Relaxed structures from a DFT study of the aqueous equilibrium [Ge(OH)(H2O)2]⁺ ⇌ [Ge(OH)2(H2O)] + H⁺

They can include metastable forms and fragments. Learned potentials proposed many of the starting structures.

A dissolved species (1 Ge, 5 H and 3 O atoms, charge +1, singlet), relaxed in B3LYP-D4 in a continuum of water:
9
pbc="F F F"
Ge 1.236 0.687 -0.066
O -0.515 0.956 1.11
O 0.348 1.151 -1.579
O 0.693 -1.353 -0.308
H -1.362 0.675 0.716
H -0.491 0.583 2.011
H -0.539 0.776 -1.712
H 0.838 -1.935 0.461
H -0.209 -1.54 -0.632

A dissolved species (1 Ge, 7 H and 4 O atoms, charge +1, singlet), relaxed in B3LYP-D4 in a continuum of water:
12
pbc="F F F"
Ge -0.177 -0.875 0.365
O 1.564 -0.596 -0.143
O -0.565 -1.221 -1.989
O -0.681 1.162 -0.184
O 0.587 0.026 2.303
H 1.714 -0.858 -1.066
H -1.413 -1.668 -2.147
H -0.617 -0.394 -2.497
H -1.497 1.501 0.227
H 0.015 1.813 0.023
H 1.186 0.788 2.205
H -0.117 0.321 2.905

A dissolved species (1 Ge, 5 H and 3 O atoms, charge +1, singlet), relaxed in B3LYP-D4 in a continuum of water:
9
pbc="F F F"
Ge -1.122 -0.771 -0.397
O -1.439 0.892 -1.048
O 0.902 -0.712 -1.048
O -0.471 0.014 1.469
H -0.792 1.588 -0.842
H 1.498 -1.371 -0.647
H 0.074 0.823 1.442
H 1.359 0.148 -0.989
H -0.009 -0.611 2.059

A dissolved species (1 Ge, 7 H and 4 O atoms, charge +1, singlet), relaxed in B3LYP-D4 in a continuum of water:
12
pbc="F F F"
Ge -0.597 0.224 0.658
O 0.754 0.715 -0.956
O -0.109 -1.544 0.597
O 1.221 0.362 2.007
O -1.936 -0.338 -1.29
H 1.26 1.537 -0.823
H 1.414 0.018 -1.13
H -0.626 -2.037 -0.06
H 1.481 1.277 2.213
H 2.026 -0.071 1.673
H -2.048 0.439 -1.864
H -2.84 -0.58 -1.024

A dissolved species (1 Ge, 7 H and 4 O atoms, charge +1, singlet), relaxed in B3LYP-D4 in a continuum of water:
12
pbc="F F F"
Ge -0.189 -0.881 0.363
O 1.556 -0.605 -0.135
O -0.571 -1.228 -1.99
O -0.682 1.162 -0.178
O 0.568 0.008 2.307
H 1.718 -0.873 -1.053
H -1.473 -1.542 -2.168
H -0.473 -0.425 -2.529
H -1.504 1.5 0.221
H 0.011 1.811 0.045
H 1.174 0.764 2.212
H -0.136 0.31 2.905

A dissolved species with 12 outer waters (1 Ge, 29 H and 15 O atoms, charge +1, singlet), relaxed in B3LYP-D4 in a continuum of water:
45
pbc="F F F"
Ge -1.787 -1.813 0.223
O -1.496 -0.266 -0.782
O -0.069 -2.634 -0.455
O -0.849 -1.01 1.834
H -0.611 0.11 -0.631
H 0.498 -3.177 0.195
H -0.311 -0.154 1.696
H 0.569 -2.012 -0.931
H -0.276 -1.606 2.4
O 1.571 -3.878 1.119
H 2.366 -3.525 0.652
H 1.487 -3.36 1.951
O 3.49 -2.832 -0.58
H 2.917 -2.227 -1.097
H 4.191 -2.268 -0.221
O 1.676 1.44 -0.845
H 1.04 1.876 -1.479
H 2.499 1.949 -0.895
O 1.603 -1.111 -1.817
H 1.023 -0.965 -2.594
H 1.708 -0.207 -1.426
O -4.886 3.036 -1.604
H -5.585 2.645 -1.056
H -5.095 2.744 -2.506
O -1.317 3.177 1.594
H -1.986 3.08 2.288
H -1.776 2.924 0.752
O -2.332 2.351 -0.796
H -3.252 2.553 -1.088
H -2.254 1.369 -0.761
O 0.529 1.175 1.607
H -0.112 1.929 1.678
H 0.97 1.286 0.727
O 0.959 -2.301 3.303
H 1.493 -1.478 3.469
H 0.736 -2.664 4.174
O -0.173 2.389 -2.57
H -0.328 1.538 -3.035
H -0.969 2.493 -1.999
O 2.188 0.094 3.53
H 1.654 0.581 2.856
H 3.101 0.134 3.208
O -0.578 -0.301 -3.399
H -1.121 -0.656 -4.118
H -1.101 -0.427 -2.572

A dissolved species with 12 outer waters (1 Ge, 29 H and 15 O atoms, charge +1, singlet), relaxed in B3LYP-D4 in a continuum of water:
45
pbc="F F F"
Ge -0.379 -2.632 -2.45
O -1.41 -1.226 -3.067
O 1.327 -1.765 -3.157
O -0.069 -1.728 -0.622
H -0.938 -0.374 -3.147
H 2.158 -2.013 -2.631
H 0.015 -0.717 -0.613
H 1.255 -0.764 -3.173
H 0.749 -2.046 -0.131
O -1.748 -1.848 1.735
H -1.288 -1.149 2.251
H -1.219 -1.921 0.917
O 0.685 0.788 -3.081
H 0.633 0.999 -2.115
H 1.111 1.541 -3.517
O 2.172 -2.204 0.706
H 2.233 -2.882 1.395
H 2.19 -1.321 1.17
O -3.675 -0.13 0.647
H -3.085 -0.815 1.04
H -3.755 -0.381 -0.304
O 3.392 -2.473 -1.723
H 3.07 -2.366 -0.794
H 4.163 -1.889 -1.801
O 3.999 1.745 2.841
H 4.725 1.192 3.173
H 4.425 2.35 2.213
O 0.331 0.86 -0.427
H -0.446 1.275 0.03
H 1.033 0.791 0.264
O -1.771 1.775 1.001
H -2.114 2.698 1.012
H -2.542 1.175 0.824
O 1.963 0.268 1.707
H 1.182 0.332 2.307
H 2.689 0.794 2.117
O -3.89 -0.873 -2.005
H -4.343 -0.221 -2.56
H -2.99 -0.979 -2.41
O -0.485 0.368 2.944
H -0.679 0.636 3.855
H -0.97 1.005 2.359
O -2.755 4.362 1.033
H -2.561 4.84 1.855
H -2.387 4.924 0.333

A dissolved species with 12 outer waters (1 Ge, 31 H and 16 O atoms, charge +1, singlet), relaxed in B3LYP-D4 in a continuum of water:
48
pbc="F F F"
Ge -1.855 -1.263 -0.571
O -0.016 -1.299 -0.852
O -1.961 -0.881 -3.385
O -2.005 0.763 -0.814
O -1.399 -0.925 1.431
H 0.248 -1.44 -1.792
H -2.826 -0.452 -3.454
H -1.311 -0.168 -3.564
H -2.531 1.23 -0.085
H -1.145 1.267 -0.933
H -0.784 -0.149 1.629
H -2.195 -0.733 1.994
O 1.877 0.366 0.15
H 2.596 -0.168 0.552
H 1.222 -0.289 -0.204
O -3.275 2.047 1.088
H -3.298 1.44 1.862
H -2.532 2.667 1.251
O 3.183 -3.04 -2.163
H 3.992 -2.53 -2.003
H 2.745 -3.113 -1.275
O 0.231 2.155 -1.283
H 0.305 1.83 -2.214
H 0.964 1.714 -0.809
O -1.029 0.817 4.59
H -0.649 0.101 5.123
H -0.452 0.879 3.795
O 0.164 1.107 2.098
H -0.204 1.964 1.783
H 0.91 0.906 1.476
O 3.654 -1.35 1.456
H 4.576 -1.497 1.19
H 3.684 -1.229 2.419
O 1.812 -3.113 0.218
H 2.409 -2.548 0.752
H 1.089 -2.51 -0.072
O 0.238 0.884 -3.704
H 0.483 1.274 -4.557
H 0.758 0.048 -3.629
O 1.179 -1.647 -3.339
H 0.763 -2.245 -3.979
H 1.973 -2.131 -2.991
O -3.211 0.127 3.11
H -3.963 -0.246 3.594
H -2.519 0.351 3.785
O -0.862 3.446 0.992
H -0.518 4.317 1.241
H -0.517 3.265 0.093

A dissolved species with 12 outer waters (1 Ge, 31 H and 16 O atoms, charge +1, singlet), relaxed in B3LYP-D4 in a continuum of water:
48
pbc="F F F"
Ge 0.202 -1.649 -1.511
O 1.92 -1.057 -1.831
O -0.479 -1.091 -3.368
O -0.395 0.169 -0.845
O 0.86 -1.87 2.115
H 2.011 -0.12 -2.115
H -1.463 -1.227 -3.456
H -0.283 -0.135 -3.643
H -1.247 0.181 -0.297
H 0.288 0.742 -0.372
H 1.503 -1.336 1.592
H 0.163 -1.24 2.405
O -1.161 -0.087 2.84
H -1.798 -0.082 2.084
H -1.682 -0.303 3.628
O 2.12 1.741 -2.298
H 2.941 2.212 -2.508
H 1.912 1.953 -1.361
O 2.732 -2.948 3.767
H 1.976 -2.544 3.267
H 2.745 -2.491 4.622
O 2.876 -0.561 0.728
H 2.721 -0.86 -0.197
H 3.624 -1.083 1.104
O -2.587 0.276 0.557
H -2.769 1.247 0.6
H -3.306 -0.153 0.026
O -4.379 -1.048 -0.99
H -3.981 -1.179 -1.88
H -5.224 -0.603 -1.155
O 0.103 1.364 -4.074
H 0.818 1.616 -3.439
H -0.629 1.973 -3.893
O -0.308 2.468 2.358
H -0.585 1.579 2.697
H -0.04 2.982 3.134
O 4.72 -2.126 2.04
H 5.406 -1.637 2.52
H 4.085 -2.431 2.735
O 1.388 1.685 0.364
H 2.004 1.001 0.712
H 0.886 2.048 1.133
O -3.151 -1.47 -3.488
H -3.561 -0.892 -4.154
H -3.352 -2.372 -3.79
O -2.572 2.999 0.836
H -3.267 3.409 1.373
H -1.786 2.948 1.428
